Relaxed surfaces of GePdO4Li2 (Pnnm)

Miller indices refer to the conventional cell with roughly a = 6.5 Å, b = 7.8 Å, c = 2.9 Å. A slab's termination, or an adsorbate's site, needn't be the most stable one. Unless it was free, the lattice is the bulk crystal's, which may come from another functional.

A (001) slab (8 Ge, 16 Li, 32 O and 8 Pd atoms), relaxed in r2SCAN:
64
Lattice="6.5407 0 0 0 7.7918 0 0 0 24.7176" pbc="T T F"
O 3.519 2.335 6.668
O 3.021 5.457 6.668
Li 5.296 1.676 6.879
Li 1.244 6.116 6.879
O 1.321 0.214 7.294
Ge 3.27 3.896 7.343
O 5.219 7.578 7.294
Pd 3.27 0 7.356
Ge 0 0 8.521
O 6.295 1.888 8.518
O 0.246 5.904 8.518
Li 1.789 1.822 8.617
Pd 0 3.896 8.624
Li 4.751 5.97 8.617
O 2.02 3.753 8.699
O 4.521 4.039 8.699
Pd 3.27 0 10.137
O 1.24 0.083 10.127
Li 5.207 1.911 10.069
O 3.242 2.033 10.086
O 3.299 5.759 10.086
Li 1.334 5.881 10.069
O 5.301 7.709 10.127
Ge 3.27 3.896 10.19
Ge 0 0 11.571
Li 1.929 1.93 11.614
O 6.429 1.858 11.594
Pd 0 3.896 11.616
O 2.028 3.896 11.635
O 4.513 3.895 11.635
O 0.112 5.934 11.594
Li 4.611 5.862 11.614
O 1.242 0.001 13.083
Pd 3.27 0 13.101
O 5.298 -0.001 13.083
O 3.158 2.038 13.123
Li 5.2 1.966 13.104
Ge 3.27 3.896 13.146
Li 1.341 5.825 13.104
O 3.382 5.753 13.123
Ge 0 0 14.528
O 6.512 1.863 14.632
Li 1.937 1.985 14.648
O 4.511 3.813 14.59
Pd 0 3.896 14.58
O 2.03 3.979 14.59
Li 4.604 5.806 14.648
O 0.028 5.928 14.632
O 5.29 0.143 16.019
O 1.251 7.649 16.019
Pd 3.27 0 16.093
Li 5.06 2.074 16.1
Li 1.481 5.717 16.1
O 3.024 2.008 16.2
Ge 3.27 3.896 16.197
O 3.516 5.784 16.2
Ge 0 0 17.374
O 4.592 3.682 17.423
Pd 0 3.896 17.362
O 1.949 4.109 17.423
Li 2.026 2.22 17.838
Li 4.515 5.572 17.838
O 0.249 1.561 18.049
O 6.292 6.231 18.049

A (101) slab (8 Ge, 16 Li, 32 O and 8 Pd atoms), relaxed in r2SCAN:
64
Lattice="7.1885 0 0 0 7.7918 0 0 0 24.0997" pbc="T T F"
Li 4.184 5.742 7.078
Li 0.589 5.945 7.078
O 0.555 0.015 7.266
O 4.149 3.881 7.266
O 2.37 5.657 7.667
O 5.964 6.031 7.667
O 5.978 1.795 7.909
O 2.384 2.101 7.909
Pd 2.36 0.001 8.01
Pd 5.954 3.894 8.01
Ge 6.149 0.024 8.129
Ge 2.555 3.871 8.129
Li 4.227 1.886 8.574
Li 0.633 2.01 8.574
O 0.659 3.97 8.832
O 4.254 7.718 8.832
O 2.893 3.968 9.951
Li 6.564 5.773 9.982
Li 2.97 5.915 9.982
O 6.488 7.72 9.951
O 4.672 1.846 10.589
O 1.078 2.05 10.589
Pd 1.145 0.008 10.724
Ge 4.706 0.001 10.688
Ge 1.112 3.895 10.688
Pd 4.739 3.888 10.724
O 1.21 5.765 10.768
O 4.804 5.922 10.768
Li 6.511 1.946 11.433
Li 2.916 1.95 11.433
O 6.579 3.917 11.525
O 2.985 7.77 11.525
O 5.207 0.021 12.574
O 1.612 3.874 12.574
Li 1.681 5.846 12.667
Li 5.275 5.842 12.667
O 3.387 1.87 13.332
O 6.981 2.026 13.332
Pd 3.452 3.904 13.376
Ge 7.079 3.897 13.412
Ge 3.485 7.791 13.412
Pd 7.046 7.784 13.376
O 7.113 5.741 13.51
O 3.519 5.946 13.51
O 1.704 0.072 14.149
Li 5.221 1.877 14.117
Li 1.627 2.019 14.117
O 5.298 3.824 14.149
O 3.938 0.074 15.268
O 0.343 3.822 15.268
Li 0.37 5.782 15.526
Li 3.964 5.906 15.526
Ge 5.636 3.92 15.97
Ge 2.042 7.767 15.97
Pd 2.237 3.897 16.089
Pd 5.831 7.79 16.089
O 5.807 5.691 16.191
O 2.213 5.996 16.191
O 2.227 1.761 16.432
O 5.821 2.135 16.432
O 4.042 3.911 16.834
O 0.447 7.777 16.834
Li 0.413 1.846 17.022
Li 4.008 2.05 17.022
